Relaxed structures from a DFT study of F at the Σ3 (111)[1-10] symmetric tilt grain boundary in bcc W

They can include metastable forms and reference structures, such as a clean host or a free molecule. Learned potentials proposed many of the starting structures, and made any amorphous part.

A periodic cell (1 F and 120 W atoms), relaxed in r2SCAN with the first 20 atoms held:
121
Lattice="8.9633 0 0 4.4816 7.7624 0 0 0 28.1601" pbc="T T T"
W 0 0 0
W 4.482 0 0
W 2.241 3.881 0
W 6.722 3.881 0
W 4.482 2.587 1.243
W 8.963 2.587 1.243
W 6.722 6.469 1.243
W 11.204 6.469 1.243
W 2.241 1.294 1.998
W 6.722 1.294 1.998
W 4.482 5.175 1.998
W 8.963 5.175 1.998
W 2.241 1.294 26.162
W 6.722 1.294 26.162
W 4.482 5.175 26.162
W 8.963 5.175 26.162
W 4.482 2.587 26.917
W 8.963 2.587 26.917
W 6.722 6.469 26.917
W 11.204 6.469 26.917
W 0 -0.001 2.895
W 2.241 3.88 2.895
W 6.723 3.881 2.896
W 8.963 7.761 2.895
W 4.482 2.586 3.854
W 8.964 2.586 3.856
W 6.723 6.467 3.856
W 11.204 6.467 3.855
W 2.241 1.291 4.738
W 6.724 1.291 4.739
W 4.482 5.173 4.739
W 8.964 5.172 4.74
W 2.242 3.878 5.647
W 6.723 3.877 5.647
W 4.483 7.759 5.646
W 8.964 7.759 5.647
W 4.482 2.584 6.574
W 8.965 2.584 6.576
W 6.724 6.467 6.576
W 11.206 6.467 6.577
W 2.24 1.29 7.48
W 6.724 1.289 7.479
W 4.482 5.173 7.48
W 8.966 5.173 7.48
W 2.242 3.879 8.407
W 6.727 3.881 8.402
W 4.485 7.761 8.406
W 8.964 7.76 8.407
W 4.485 2.584 9.303
W 8.965 2.584 9.316
W 6.725 6.465 9.317
W 11.205 6.464 9.316
W 2.25 1.293 10.206
W 6.724 1.288 10.197
W 4.482 5.17 10.198
W 8.965 5.17 10.2
W 6.725 3.878 11.149
W 2.241 3.872 11.167
W 4.479 7.753 11.15
W 8.96 7.757 11.165
W 4.541 2.619 12.01
W 11.202 6.461 12.048
W 8.964 2.572 12.055
W 6.716 6.465 12.062
W 2.18 1.258 12.809
W 6.753 1.277 12.827
W 4.482 5.185 12.83
W 8.955 5.162 12.834
F 3.857 2.061 14.08
W 6.68 3.847 14.08
W 11.093 3.972 14.08
W 9.031 7.61 14.08
W 4.469 7.742 14.08
W 6.751 1.277 15.333
W 4.48 5.185 15.331
W 8.952 5.161 15.326
W 2.177 1.259 15.351
W 8.963 2.572 16.106
W 6.714 6.466 16.099
W 11.2 6.461 16.111
W 4.539 2.619 16.15
W 2.239 3.872 16.993
W 6.722 3.878 17.011
W 4.477 7.753 17.01
W 8.958 7.757 16.995
W 2.248 1.294 17.954
W 6.722 1.288 17.962
W 4.481 5.171 17.962
W 8.964 5.171 17.96
W 8.963 2.584 18.844
W 6.723 6.465 18.843
W 11.203 6.464 18.844
W 4.483 2.584 18.857
W 2.241 3.879 19.753
W 6.725 3.881 19.758
W 4.483 7.761 19.755
W 8.963 7.76 19.754
W 2.239 1.29 20.68
W 6.724 1.289 20.681
W 4.481 5.174 20.68
W 8.965 5.173 20.68
W 4.481 2.584 21.586
W 8.963 2.585 21.584
W 6.722 6.467 21.584
W 11.204 6.466 21.583
W 2.24 3.878 22.513
W 6.722 3.877 22.513
W 4.482 7.759 22.514
W 8.963 7.759 22.513
W 2.24 1.291 23.422
W 6.723 1.291 23.422
W 4.482 5.173 23.421
W 8.963 5.172 23.421
W 4.482 2.586 24.306
W 8.963 2.586 24.304
W 6.722 6.467 24.304
W 11.204 6.467 24.305
W 2.24 3.88 25.265
W 6.722 3.881 25.265
W 4.481 7.762 25.265
W 8.963 7.761 25.265

A periodic cell (1 F and 120 W atoms), relaxed in r2SCAN with the first 20 atoms held:
121
Lattice="8.9633 0 0 4.4816 7.7624 0 0 0 28.1601" pbc="T T T"
W 0 0 0
W 4.482 0 0
W 2.241 3.881 0
W 6.722 3.881 0
W 4.482 2.587 1.243
W 8.963 2.587 1.243
W 6.722 6.469 1.243
W 11.204 6.469 1.243
W 2.241 1.294 1.998
W 6.722 1.294 1.998
W 4.482 5.175 1.998
W 8.963 5.175 1.998
W 2.241 1.294 26.162
W 6.722 1.294 26.162
W 4.482 5.175 26.162
W 8.963 5.175 26.162
W 4.482 2.587 26.917
W 8.963 2.587 26.917
W 6.722 6.469 26.917
W 11.204 6.469 26.917
W 0 -0.001 2.896
W 2.24 3.88 2.895
W 6.723 3.881 2.895
W 8.963 7.762 2.895
W 4.481 2.585 3.854
W 8.963 2.585 3.855
W 6.722 6.466 3.856
W 11.204 6.466 3.856
W 2.24 1.29 4.739
W 6.722 1.29 4.739
W 4.481 5.172 4.738
W 8.963 5.172 4.74
W 2.24 3.876 5.647
W 6.723 3.876 5.647
W 4.482 7.758 5.647
W 8.963 7.758 5.646
W 4.482 2.584 6.574
W 8.963 2.583 6.577
W 6.722 6.464 6.576
W 11.205 6.465 6.576
W 2.24 1.289 7.48
W 6.723 1.289 7.479
W 4.481 5.173 7.479
W 8.963 5.169 7.48
W 2.24 3.878 8.407
W 6.722 3.878 8.406
W 4.482 7.758 8.406
W 8.963 7.755 8.401
W 4.482 2.582 9.303
W 8.963 2.584 9.316
W 6.723 6.463 9.317
W 11.204 6.463 9.316
W 2.24 1.29 10.198
W 6.723 1.289 10.197
W 4.481 5.16 10.206
W 8.963 5.169 10.201
W 8.961 7.755 11.149
W 0.001 0 11.15
W 2.242 3.879 11.167
W 6.72 3.879 11.165
W 4.477 2.512 12.009
W 8.961 2.585 12.049
W 6.716 6.468 12.061
W 11.212 6.466 12.055
W 2.225 1.28 12.83
W 6.745 1.267 12.826
W 4.477 5.237 12.809
W 8.964 5.181 12.834
W 4.483 0.047 14.08
W 8.967 0.013 14.08
F 4.613 3.384 14.08
W 6.881 3.889 14.08
W 11.064 3.921 14.08
W 2.223 1.281 15.33
W 6.743 1.267 15.333
W 8.961 5.182 15.326
W 4.473 5.238 15.351
W 8.96 2.585 16.111
W 6.714 6.468 16.098
W 11.21 6.468 16.105
W 4.476 2.513 16.15
W 8.962 0.001 17.01
W 2.24 3.879 16.992
W 6.718 3.88 16.995
W 8.959 7.756 17.011
W 2.239 1.29 17.961
W 6.722 1.29 17.962
W 4.48 5.161 17.954
W 8.962 5.17 17.959
W 8.962 2.585 18.844
W 6.721 6.464 18.843
W 11.202 6.464 18.844
W 4.48 2.583 18.857
W 2.239 3.879 19.753
W 6.721 3.879 19.754
W 4.48 7.759 19.754
W 8.962 7.756 19.758
W 2.239 1.29 20.68
W 6.723 1.29 20.68
W 4.48 5.173 20.681
W 8.962 5.17 20.68
W 4.48 2.585 21.586
W 8.962 2.584 21.583
W 6.72 6.465 21.583
W 11.203 6.465 21.584
W 2.239 3.877 22.513
W 6.722 3.877 22.512
W 4.481 7.759 22.513
W 8.962 7.759 22.513
W 2.24 1.29 23.421
W 6.722 1.291 23.421
W 4.481 5.172 23.422
W 8.962 5.172 23.42
W 4.481 2.585 24.306
W 8.963 2.585 24.305
W 6.721 6.467 24.304
W 11.204 6.467 24.304
W 0 0 25.264
W 4.481 -0.001 25.265
W 2.24 3.881 25.265
W 6.722 3.881 25.265

A slab (1 F and 120 W atoms), relaxed in r2SCAN with the first 20 atoms held:
121
Lattice="8.9633 0 0 4.4816 7.7624 0 0 0 39.32" pbc="T T F"
W 2.237 1.299 18.134
W 6.719 1.299 18.134
W 4.478 5.181 18.134
W 8.96 5.181 18.134
W 4.478 2.593 18.867
W 8.96 2.593 18.867
W 6.719 6.474 18.867
W 11.2 6.474 18.867
W 4.478 0.006 20.116
W 8.959 0.006 20.116
W 6.719 3.887 20.116
W 11.2 3.887 20.116
W 4.478 2.593 21.348
W 8.96 2.593 21.348
W 6.719 6.474 21.348
W 11.2 6.474 21.348
W 2.237 1.299 22.105
W 6.719 1.299 22.105
W 4.478 5.181 22.105
W 8.96 5.181 22.105
W 4.475 0.002 6.489
W 8.956 0.002 6.489
W 6.715 3.883 6.489
W 11.197 3.883 6.488
W 2.234 1.297 7.211
W 6.716 1.297 7.211
W 4.475 5.178 7.211
W 8.956 5.178 7.211
W 4.475 2.59 7.911
W 8.956 2.59 7.911
W 6.716 6.471 7.911
W 11.197 6.471 7.911
W 4.475 0.004 8.976
W 8.957 0.004 8.976
W 6.716 3.885 8.976
W 11.197 3.885 8.976
W 2.234 1.298 9.852
W 6.716 1.298 9.852
W 4.475 5.179 9.852
W 8.957 5.179 9.852
W 4.475 2.594 10.795
W 8.957 2.594 10.795
W 6.716 6.475 10.795
W 11.198 6.475 10.795
W 4.476 0.007 11.71
W 8.957 0.007 11.71
W 6.716 3.888 11.71
W 11.198 3.888 11.71
W 2.235 1.299 12.637
W 6.717 1.299 12.637
W 4.476 5.18 12.637
W 8.958 5.18 12.637
W 4.476 2.594 13.528
W 8.958 2.594 13.528
W 6.717 6.475 13.528
W 11.199 6.475 13.528
W 4.476 0.005 14.459
W 8.958 0.005 14.459
W 6.717 3.886 14.459
W 11.199 3.886 14.459
W 2.236 1.3 15.364
W 6.718 1.3 15.364
W 4.477 5.181 15.364
W 8.958 5.181 15.364
W 4.477 2.593 16.259
W 8.959 2.594 16.259
W 6.718 6.474 16.259
W 11.2 6.475 16.259
W 4.477 0.006 17.218
W 8.959 0.006 17.218
W 6.718 3.887 17.218
W 11.2 3.887 17.218
W 4.479 0.005 23.006
W 8.959 0.005 23.005
W 6.719 3.887 23.007
W 11.201 3.888 23.005
W 4.479 2.593 23.97
W 8.96 2.593 23.97
W 6.719 6.473 23.97
W 11.201 6.474 23.972
W 2.238 1.299 24.844
W 6.719 1.299 24.85
W 4.479 5.179 24.85
W 8.96 5.179 24.85
W 4.476 0.006 25.768
W 8.963 0.006 25.768
W 6.719 3.885 25.767
W 11.201 3.882 25.768
W 4.478 2.591 26.68
W 8.961 2.591 26.68
W 6.72 6.474 26.68
W 11.201 6.473 26.674
W 2.238 1.298 27.608
W 6.72 1.299 27.597
W 4.479 5.18 27.597
W 8.961 5.18 27.597
W 6.72 3.886 28.527
W 11.202 3.897 28.516
W 8.97 7.762 28.516
W 13.433 7.762 28.516
W 4.477 2.59 29.452
W 8.963 2.59 29.453
W 6.72 6.475 29.452
W 11.202 6.473 29.453
W 2.238 1.297 30.269
W 6.72 1.302 30.338
W 4.484 5.175 30.338
W 8.957 5.175 30.338
W 0.024 0.018 31.361
W 4.453 0.018 31.361
W 2.239 3.853 31.363
W 6.72 3.883 31.369
W 4.457 2.577 32.099
W 8.984 2.577 32.099
W 6.72 6.497 32.098
W 11.202 6.471 32.08
W 6.72 1.294 32.823
W 4.479 5.178 32.823
W 8.961 5.178 32.823
W 2.239 1.295 32.996
F 2.239 1.298 34.867

A slab (1 F and 119 W atoms), relaxed in r2SCAN with the first 20 atoms held:
120
Lattice="8.9633 0 0 4.4816 7.7624 0 0 0 39.32" pbc="T T F"
W 2.237 1.299 18.134
W 6.719 1.299 18.134
W 4.478 5.181 18.134
W 8.96 5.181 18.134
W 4.478 2.593 18.867
W 8.96 2.593 18.867
W 6.719 6.474 18.867
W 11.2 6.474 18.867
W 4.478 0.006 20.116
W 8.959 0.006 20.116
W 6.719 3.887 20.116
W 11.2 3.887 20.116
W 4.478 2.593 21.348
W 8.96 2.593 21.348
W 6.719 6.474 21.348
W 11.2 6.474 21.348
W 2.237 1.299 22.105
W 6.719 1.299 22.105
W 4.478 5.181 22.105
W 8.96 5.181 22.105
F 2.177 2.205 5.234
W 6.75 3.91 6.496
W 11.169 3.906 6.455
W 9.03 7.674 6.48
W 2.278 1.306 7.174
W 8.982 5.16 7.235
W 6.69 1.334 7.274
W 4.454 5.126 7.265
W 4.464 2.575 8.034
W 6.718 6.494 7.999
W 11.197 6.487 8.013
W 8.957 2.587 8.054
W 0.02 0.005 8.824
W 6.738 3.905 8.979
W 11.182 3.879 8.979
W 8.947 7.746 8.973
W 2.237 1.284 9.876
W 6.717 1.298 9.863
W 4.477 5.176 9.855
W 8.964 5.179 9.893
W 4.475 2.587 10.795
W 8.959 2.577 10.789
W 6.709 6.478 10.79
W 11.209 6.48 10.786
W 4.479 0.004 11.724
W 8.955 0 11.677
W 6.715 3.885 11.724
W 11.203 3.889 11.722
W 2.236 1.3 12.628
W 6.717 1.299 12.638
W 4.476 5.175 12.636
W 8.96 5.176 12.632
W 4.474 2.59 13.535
W 8.961 2.582 13.532
W 6.71 6.477 13.533
W 11.207 6.476 13.534
W 4.475 0 14.461
W 8.96 0.002 14.46
W 6.72 3.886 14.465
W 11.197 3.885 14.464
W 2.237 1.298 15.371
W 6.717 1.298 15.369
W 4.477 5.178 15.368
W 8.958 5.178 15.367
W 4.478 2.591 16.258
W 8.959 2.591 16.258
W 6.718 6.473 16.258
W 11.2 6.474 16.257
W 4.478 0.004 17.219
W 8.959 0.005 17.214
W 6.72 3.887 17.218
W 11.199 3.888 17.219
W 4.478 0.006 23.009
W 8.96 0.005 23.01
W 6.719 3.887 23.01
W 11.201 3.887 23.01
W 4.478 2.593 23.971
W 8.96 2.593 23.971
W 6.719 6.474 23.971
W 11.201 6.474 23.971
W 2.237 1.299 24.852
W 6.719 1.299 24.852
W 4.478 5.18 24.852
W 8.96 5.18 24.852
W 4.478 0.004 25.767
W 8.96 0.004 25.767
W 6.719 3.886 25.767
W 11.201 3.885 25.767
W 4.478 2.592 26.68
W 8.96 2.592 26.68
W 6.719 6.473 26.68
W 11.201 6.473 26.68
W 2.238 1.299 27.598
W 6.719 1.299 27.598
W 4.478 5.181 27.598
W 8.96 5.181 27.598
W 4.478 0.005 28.522
W 8.96 0.005 28.522
W 6.719 3.887 28.522
W 11.201 3.887 28.522
W 4.479 2.592 29.454
W 8.96 2.592 29.454
W 6.719 6.473 29.454
W 11.201 6.473 29.454
W 2.238 1.297 30.335
W 6.719 1.297 30.335
W 4.479 5.178 30.335
W 8.96 5.178 30.335
W 4.479 0.003 31.384
W 8.96 0.004 31.384
W 6.719 3.885 31.384
W 11.201 3.885 31.384
W 4.479 2.591 32.097
W 8.96 2.591 32.097
W 6.719 6.472 32.097
W 11.201 6.472 32.097
W 2.238 1.297 32.826
W 6.719 1.297 32.826
W 4.479 5.178 32.826
W 8.96 5.178 32.826

A slab (119 W atoms), relaxed in r2SCAN with the first 20 atoms held:
119
Lattice="8.9633 0 0 4.4816 7.7624 0 0 0 39.32" pbc="T T F"
W 2.237 1.299 18.134
W 6.719 1.299 18.134
W 4.478 5.181 18.134
W 8.96 5.181 18.134
W 4.478 2.593 18.867
W 8.96 2.593 18.867
W 6.719 6.474 18.867
W 11.2 6.474 18.867
W 4.478 0.006 20.116
W 8.96 0.006 20.116
W 6.719 3.887 20.116
W 11.2 3.887 20.116
W 4.478 2.593 21.348
W 8.96 2.593 21.348
W 6.719 6.474 21.348
W 11.2 6.474 21.348
W 2.237 1.299 22.105
W 6.719 1.299 22.105
W 4.478 5.181 22.105
W 8.96 5.181 22.105
W 6.76 3.901 6.492
W 11.163 3.901 6.492
W 8.962 7.71 6.489
W 8.961 5.172 7.227
W 2.278 1.312 7.261
W 6.682 1.312 7.261
W 4.48 5.128 7.261
W 4.48 2.583 8.024
W 8.961 2.583 8.008
W 6.719 6.467 8.008
W 11.204 6.467 8.008
W 4.48 7.76 8.82
W 6.74 3.89 8.982
W 11.183 3.89 8.982
W 8.961 7.738 8.982
W 2.238 1.291 9.857
W 6.721 1.291 9.857
W 4.48 5.175 9.858
W 8.961 5.173 9.89
W 4.48 2.587 10.797
W 8.961 2.575 10.788
W 6.71 6.476 10.79
W 11.212 6.476 10.79
W 4.479 0.004 11.723
W 8.961 0.001 11.677
W 2.241 3.881 11.724
W 6.718 3.881 11.724
W 2.24 1.296 12.637
W 6.719 1.296 12.637
W 4.479 5.173 12.636
W 8.961 5.175 12.631
W 4.479 2.589 13.534
W 8.961 2.58 13.53
W 6.713 6.474 13.531
W 11.209 6.474 13.531
W 8.961 0.001 14.459
W 6.722 3.885 14.463
W 11.199 3.885 14.463
W 8.961 7.761 14.462
W 2.238 1.297 15.367
W 6.719 1.297 15.367
W 4.479 5.177 15.367
W 8.96 5.177 15.366
W 4.479 2.591 16.258
W 8.96 2.59 16.258
W 6.719 6.473 16.258
W 11.201 6.473 16.258
W 4.478 0.004 17.217
W 8.96 0.005 17.213
W 6.72 3.887 17.218
W 11.2 3.887 17.218
W 4.478 0.006 23.009
W 8.96 0.006 23.01
W 6.719 3.887 23.009
W 11.201 3.887 23.009
W 4.479 2.593 23.971
W 8.96 2.593 23.971
W 6.72 6.474 23.971
W 11.201 6.474 23.971
W 2.238 1.299 24.852
W 6.72 1.299 24.852
W 4.479 5.18 24.852
W 8.96 5.18 24.852
W 4.479 0.004 25.767
W 8.961 0.004 25.767
W 6.72 3.885 25.767
W 11.201 3.885 25.767
W 4.479 2.592 26.68
W 8.961 2.592 26.681
W 6.72 6.473 26.68
W 11.202 6.473 26.68
W 2.239 1.299 27.598
W 6.72 1.299 27.598
W 4.479 5.18 27.598
W 8.961 5.18 27.598
W 4.479 0.005 28.523
W 8.961 0.005 28.523
W 6.72 3.886 28.523
W 11.202 3.887 28.523
W 4.48 2.592 29.454
W 8.961 2.592 29.454
W 6.721 6.473 29.454
W 11.202 6.473 29.454
W 2.239 1.297 30.335
W 6.721 1.297 30.335
W 4.48 5.178 30.335
W 8.961 5.178 30.335
W 4.48 0.003 31.384
W 8.961 0.003 31.384
W 6.721 3.884 31.384
W 11.202 3.884 31.384
W 4.48 2.591 32.098
W 8.961 2.591 32.098
W 6.721 6.472 32.098
W 11.202 6.472 32.098
W 2.239 1.296 32.826
W 6.721 1.296 32.826
W 4.48 5.178 32.826
W 8.961 5.178 32.826

A slab (1 F and 120 W atoms), relaxed in r2SCAN with the first 20 atoms held:
121
Lattice="8.9633 0 0 4.4816 7.7624 0 0 0 39.32" pbc="T T F"
W 2.237 1.299 18.134
W 6.719 1.299 18.134
W 4.478 5.181 18.134
W 8.96 5.181 18.134
W 4.478 2.593 18.867
W 8.96 2.593 18.867
W 6.719 6.474 18.867
W 11.2 6.474 18.867
W 4.478 0.006 20.116
W 8.959 0.006 20.116
W 6.719 3.887 20.116
W 11.2 3.887 20.116
W 4.478 2.593 21.348
W 8.96 2.593 21.348
W 6.719 6.474 21.348
W 11.2 6.474 21.348
W 2.237 1.299 22.105
W 6.719 1.299 22.105
W 4.478 5.181 22.105
W 8.96 5.181 22.105
F 3.612 4.692 5.151
W 11.184 3.884 6.441
W 4.463 0.006 6.487
W 8.955 0.093 6.478
W 6.785 3.85 6.478
W 4.467 5.184 7.136
W 2.243 1.327 7.218
W 6.69 1.291 7.224
W 8.978 5.186 7.216
W 8.94 2.591 7.924
W 6.691 6.466 7.909
W 4.476 2.603 7.969
W 11.201 6.48 7.97
W 4.461 0.005 8.972
W 8.959 -0.001 8.966
W 6.705 3.904 8.966
W 11.204 3.899 8.971
W 2.228 1.307 9.858
W 6.713 1.306 9.864
W 4.481 5.192 9.857
W 8.954 5.182 9.857
W 4.473 2.6 10.797
W 8.952 2.599 10.792
W 6.713 6.481 10.794
W 11.195 6.482 10.797
W 4.472 0.012 11.711
W 8.955 0.014 11.712
W 6.715 3.894 11.712
W 11.194 3.893 11.707
W 2.231 1.305 12.638
W 6.714 1.304 12.638
W 4.471 5.183 12.628
W 8.955 5.184 12.638
W 4.472 2.599 13.53
W 8.956 2.598 13.529
W 6.714 6.478 13.53
W 11.197 6.477 13.53
W 4.474 0.008 14.461
W 8.956 0.007 14.459
W 6.714 3.89 14.459
W 11.198 3.89 14.46
W 2.234 1.302 15.365
W 6.716 1.302 15.364
W 4.476 5.184 15.368
W 8.957 5.183 15.365
W 4.476 2.594 16.259
W 8.957 2.595 16.259
W 6.717 6.476 16.258
W 11.198 6.477 16.259
W 4.477 0.007 17.217
W 8.958 0.008 17.218
W 6.718 3.888 17.218
W 11.199 3.888 17.218
W 4.478 0.005 23.009
W 8.96 0.005 23.009
W 6.72 3.886 23.009
W 11.201 3.886 23.009
W 4.479 2.592 23.971
W 8.961 2.592 23.971
W 6.72 6.473 23.971
W 11.201 6.473 23.971
W 2.239 1.298 24.852
W 6.72 1.298 24.852
W 4.479 5.179 24.852
W 8.961 5.179 24.852
W 4.48 0.004 25.767
W 8.961 0.004 25.767
W 6.72 3.885 25.767
W 11.202 3.885 25.767
W 4.48 2.591 26.68
W 8.962 2.591 26.68
W 6.721 6.472 26.68
W 11.203 6.472 26.68
W 2.24 1.298 27.598
W 6.721 1.298 27.598
W 4.48 5.179 27.598
W 8.962 5.179 27.598
W 4.481 0.004 28.522
W 8.962 0.004 28.522
W 6.721 3.885 28.522
W 11.203 3.885 28.522
W 4.481 2.591 29.453
W 8.962 2.591 29.453
W 6.722 6.472 29.453
W 11.203 6.472 29.453
W 2.24 1.296 30.334
W 6.722 1.296 30.334
W 4.481 5.177 30.334
W 8.963 5.177 30.334
W 4.481 0.002 31.383
W 8.963 0.002 31.383
W 6.722 3.883 31.383
W 11.204 3.883 31.383
W 4.481 2.589 32.097
W 8.963 2.589 32.097
W 6.722 6.47 32.097
W 11.204 6.47 32.097
W 2.241 1.295 32.825
W 6.722 1.295 32.825
W 4.481 5.176 32.825
W 8.963 5.176 32.825
